Relaxed point defects in CuAl (C2/m)

Each is one defect in a periodic cell, named by the atoms that it adds and removes. Nearby atoms may have rearranged, and its site needn't be the most stable one. Unless it was free, the lattice is the bulk crystal's, which may come from another functional.

One Cu vacancy (Al40Cu39), relaxed in r2SCAN:
79
Lattice="3.9414 -8.1274 -5.6132 4.1064 0 11.2464 -8.2128 -16.2549 -22.4927" pbc="T T T"
Cu -4.235 -22.329 -24.019
Cu -2.224 -22.355 -22.483
Al -4.677 -18.275 -21.638
Cu -6.191 -16.255 -20.964
Cu -2.677 -22.353 -19.981
Cu -2.667 -18.284 -19.977
Al -4.195 -16.255 -19.666
Cu -2.174 -20.327 -18.407
Al -0.69 -22.355 -18.205
Al -0.698 -18.295 -18.209
Al -3.712 -18.29 -17.71
Cu -0.165 -20.336 -16.848
Al -2.628 -20.325 -16.019
Al -2.626 -16.255 -16.021
Al -5.635 -16.255 -15.528
Al -5.634 -12.19 -15.505
Al 0.291 -22.435 -15.42
Cu -4.159 -14.218 -15.319
Cu -0.631 -20.33 -14.354
Cu -0.608 -16.255 -14.362
Al -2.139 -18.282 -14.057
Al -2.139 -14.228 -14.057
Cu -3.672 -16.255 -13.753
Cu -3.641 -12.185 -13.742
Cu -0.119 -18.281 -12.791
Cu -0.119 -14.229 -12.791
Al 1.359 -20.316 -12.581
Al 1.373 -16.255 -12.597
Al -1.656 -16.255 -12.095
Al -1.653 -12.21 -12.069
Cu 1.889 -18.288 -11.231
Cu -4.098 -16.255 -11.242
Cu 1.889 -14.222 -11.231
Al -0.571 -14.234 -10.392
Al -0.58 -10.169 -10.396
Al -3.571 -10.166 -9.892
Cu -2.122 -12.219 -9.682
Cu -2.095 -8.127 -9.733
Cu 1.439 -14.226 -8.73
Cu 1.43 -10.157 -8.735
Al -0.093 -12.2 -8.425
Cu -1.632 -14.241 -8.123
Cu -1.601 -10.161 -8.123
Cu 1.949 -16.255 -7.169
Cu 1.932 -12.183 -7.16
Al 3.409 -14.215 -6.963
Al 3.417 -10.155 -6.958
Al 0.394 -14.219 -6.464
Al 0.399 -10.147 -6.461
Cu 3.941 -12.174 -5.601
Al 1.478 -12.185 -4.773
Al 1.56 -8.127 -4.751
Al -1.525 -8.127 -4.269
Al -1.528 -4.065 -4.258
Al 4.397 -10.075 -4.174
Cu -0.038 -10.155 -4.065
Cu -0.038 -6.1 -4.065
Cu 3.476 -12.179 -3.107
Al 1.976 -10.125 -2.782
Al 1.976 -6.13 -2.782
Cu 0.468 -8.127 -2.5
Cu 0.465 -4.07 -2.495
Cu 3.978 -10.181 -1.526
Al 5.384 -8.127 -1.392
Al 5.465 -12.194 -1.335
Al 2.524 -8.127 -0.925
Al 2.453 -4.044 -0.823
Cu 5.989 -10.154 0.01
Cu 0.003 -8.127 0.001
Al 3.526 -6.086 0.85
Al 0.535 -6.089 1.354
Cu 1.985 -4.036 1.565
Al 4.02 -8.127 2.798
Al 4.013 -4.055 2.821
Cu 2.505 -6.094 3.123
Cu 2.475 -2.013 3.123
Cu 6.036 -8.127 4.081
Al 4.505 -6.108 4.785
Cu 4.054 -2.037 7.174

One Al vacancy (Al39Cu40), relaxed in r2SCAN:
79
Lattice="3.9414 -8.1274 -5.6132 4.1064 0 11.2464 -8.2128 -16.2549 -22.4927" pbc="T T T"
Cu -4.275 -22.35 -24.109
Al -4.685 -18.308 -21.652
Cu -6.223 -16.243 -20.93
Cu -2.671 -22.35 -19.97
Cu -2.663 -18.274 -19.987
Al -4.189 -16.265 -19.676
Cu -2.176 -20.314 -18.403
Al -0.694 -22.35 -18.199
Al -0.685 -18.288 -18.213
Al -3.693 -18.308 -17.7
Cu -6.152 -14.223 -16.875
Cu -0.178 -20.327 -16.842
Al -2.599 -20.389 -15.986
Al -2.612 -16.258 -16.025
Al -5.647 -16.25 -15.516
Al -5.647 -12.196 -15.516
Al 0.253 -22.35 -15.429
Cu -4.154 -14.223 -15.319
Cu -0.613 -16.248 -14.367
Cu -0.635 -20.298 -14.338
Al -2.136 -18.295 -14.053
Al -2.136 -14.223 -14.053
Cu -3.659 -16.248 -13.739
Cu -3.659 -12.198 -13.739
Cu -0.112 -18.262 -12.789
Cu -0.117 -14.223 -12.786
Al 1.322 -20.333 -12.591
Al 1.376 -16.25 -12.59
Al -1.659 -16.258 -12.081
Al -1.659 -12.188 -12.081
Cu 1.88 -14.223 -11.231
Al -0.602 -14.223 -10.403
Al -0.578 -10.138 -10.406
Al -3.586 -10.158 -9.893
Cu -2.116 -12.203 -9.684
Cu -2.096 -8.132 -9.703
Cu 1.421 -14.223 -8.739
Cu 1.444 -10.172 -8.74
Al -0.082 -12.181 -8.43
Al -0.082 -8.128 -8.43
Cu -1.586 -14.223 -8.121
Cu -1.609 -10.172 -8.119
Cu 1.951 -16.243 -7.176
Cu 1.951 -12.203 -7.176
Al 3.421 -10.158 -6.967
Al 0.437 -14.223 -6.457
Al 0.413 -10.138 -6.454
Cu -2.053 -10.159 -5.623
Cu 3.928 -8.119 -5.595
Al 1.494 -12.188 -4.778
Al 1.507 -8.057 -4.739
Al -1.487 -8.113 -4.268
Al -1.487 -4.078 -4.268
Cu -0.053 -10.184 -4.071
Cu 0.003 -6.096 -3.997
Cu 3.494 -12.198 -3.12
Cu 3.471 -8.148 -3.092
Al 1.971 -10.151 -2.807
Cu 0.47 -8.148 -2.522
Cu 0.47 -4.043 -2.522
Cu 3.994 -10.184 -1.542
Al -0.418 -6.096 -1.431
Al 5.482 -12.196 -1.344
Al 5.429 -8.113 -1.345
Al 2.434 -8.057 -0.874
Al 2.434 -4.134 -0.874
Cu 0.013 -8.119 -0.018
Cu 0.013 -4.072 -0.018
Al 3.552 -6.096 0.814
Al 0.529 -6.096 1.339
Al 0.52 -2.033 1.354
Cu 2.011 -4.059 1.543
Al 4.024 -4.063 2.817
Cu 2.506 -6.096 3.11
Cu 2.498 -2.02 3.127
Cu 6.037 -8.132 4.09
Al 4.495 -6.096 4.819
Cu 2.053 -2.032 5.623
Cu 4.054 -2.007 7.176
